Relaxed point defects in CuP2 (P21/c)

Each is one defect in a periodic cell, named by the atoms that it adds and removes. Nearby atoms may have rearranged, and its site needn't be the most stable one. Unless it was free, the lattice is the bulk crystal's, which may come from another functional.

One interstitial H atom (Cu24HP48, charge +1), relaxed in r2SCAN+rVV10:
73
Lattice="0 9.5503 0 8.6342 0 6.899 8.6297 0 -6.907" pbc="T T T"
P 9.477 3.436 -5.513
P 9.483 8.21 -5.527
P 6.383 1.039 -4.814
P 6.392 5.817 -4.826
Cu 8.242 2.2 -3.961
P 5.101 4.236 -4.015
P 10.888 4.216 -4.024
Cu 8.281 6.976 -4.002
P 5.106 8.989 -3.993
P 10.853 8.978 -4.005
P 9.321 0.54 -2.89
Cu 11.893 2.566 -2.894
P 9.395 5.371 -2.914
Cu 6.146 7.347 -2.884
Cu 11.918 7.358 -2.887
Cu 6.106 2.678 -2.746
P 8.215 3.707 -2.131
P 13.805 3.715 -2.077
P 8.053 8.49 -2.072
P 13.807 8.491 -2.076
H 5.936 3.751 -1.474
P 10.706 1.301 -1.375
P 4.891 6.146 -1.392
P 10.726 6.112 -1.365
P 4.895 1.29 -1.342
Cu 6.797 4.87 -0.675
Cu 1.069 0.191 -0.553
Cu 6.833 0.175 -0.563
P 15.18 2.924 -0.566
Cu 1.077 4.958 -0.563
Cu 12.616 4.961 -0.559
P 3.619 7.734 -0.554
P 9.415 7.69 -0.55
P 15.18 7.705 -0.566
Cu 12.596 0.177 -0.548
P 3.618 2.92 -0.542
P 9.469 2.913 -0.531
P 7.887 1.825 0.544
Cu 4.714 4.575 0.528
P 7.878 6.548 0.517
P 2.105 1.822 0.578
P 13.655 1.823 0.561
Cu 10.491 4.573 0.568
Cu 16.218 4.566 0.558
P 2.116 6.601 0.555
P 13.659 6.603 0.555
Cu 4.699 9.342 0.577
Cu 10.46 9.334 0.576
Cu 16.21 9.343 0.561
P 6.607 8.177 1.344
P 6.605 3.412 1.397
P 12.388 3.431 1.372
P 12.39 8.21 1.37
P 3.492 1.039 2.088
P 9.24 1.025 2.073
P 3.516 5.823 2.053
P 9.243 5.786 2.059
Cu 5.398 2.179 2.907
Cu 11.162 2.197 2.881
P 7.975 4.196 2.901
Cu 5.408 6.96 2.88
Cu 11.157 6.964 2.863
P 7.968 8.957 2.875
P 6.442 0.529 3.994
P 12.186 0.544 3.992
Cu 9.011 2.539 3.994
P 6.444 5.319 4.003
P 12.182 5.32 3.997
Cu 9.016 7.321 3.981
P 10.911 3.711 4.82
P 10.895 8.509 4.816
P 7.804 1.307 5.52
P 7.81 6.092 5.521

One interstitial H atom (Cu24HP48, atomic moments summing to 0.7 μB), relaxed in r2SCAN+rVV10:
73
Lattice="0 9.5503 0 8.6342 0 6.899 8.6297 0 -6.907" pbc="T T T"
P 9.454 3.421 -5.496
P 9.464 8.202 -5.539
P 6.43 0.994 -4.878
P 6.4 5.814 -4.828
P 5.116 4.233 -4.007
P 10.876 4.216 -4.03
Cu 8.281 6.965 -3.992
P 5.133 8.998 -4.002
P 10.832 8.983 -4.022
Cu 8.165 2.203 -3.924
P 9.314 0.548 -2.891
Cu 11.895 2.558 -2.919
P 9.39 5.352 -2.903
Cu 6.146 7.354 -2.877
Cu 11.91 7.356 -2.93
Cu 6.119 2.861 -2.557
P 8.225 3.704 -2.091
P 13.798 3.713 -2.092
P 8.058 8.488 -2.071
P 13.801 8.485 -2.096
P 10.727 1.286 -1.384
P 10.74 6.115 -1.379
P 4.889 6.179 -1.365
P 4.899 1.289 -1.343
H 5.661 3.865 -1.323
Cu 1.063 0.2 -0.582
Cu 6.836 0.173 -0.561
Cu 12.603 0.161 -0.554
P 15.174 2.918 -0.584
Cu 6.825 4.82 -0.617
Cu 1.078 4.945 -0.566
Cu 12.622 4.957 -0.557
P 9.42 7.679 -0.556
P 15.178 7.683 -0.596
P 3.599 7.756 -0.569
P 3.624 2.913 -0.527
P 9.504 2.901 -0.533
P 7.923 1.808 0.542
Cu 16.214 4.559 0.546
P 7.884 6.545 0.521
P 2.105 6.605 0.541
Cu 16.211 9.315 0.501
P 2.083 1.821 0.57
P 13.666 1.81 0.552
Cu 4.709 4.573 0.571
Cu 10.502 4.573 0.572
P 13.667 6.601 0.557
Cu 10.475 9.304 0.576
Cu 4.689 9.353 0.566
P 6.612 8.187 1.333
P 6.646 3.398 1.389
P 12.408 3.431 1.372
P 12.402 8.209 1.373
P 3.472 1.036 2.076
P 9.266 1.005 2.073
P 3.495 5.833 2.054
P 9.253 5.789 2.059
Cu 5.4 2.175 2.874
Cu 11.18 2.205 2.884
P 7.996 4.185 2.899
Cu 5.416 6.957 2.864
Cu 11.162 6.969 2.868
P 7.97 8.951 2.869
P 6.437 0.527 3.974
P 12.21 0.558 3.991
Cu 9.036 2.537 4
P 6.445 5.305 3.98
P 12.203 5.336 4.005
Cu 9.013 7.312 3.979
P 10.938 3.719 4.823
P 10.888 8.525 4.794
P 7.801 1.307 5.499
P 7.807 6.071 5.505
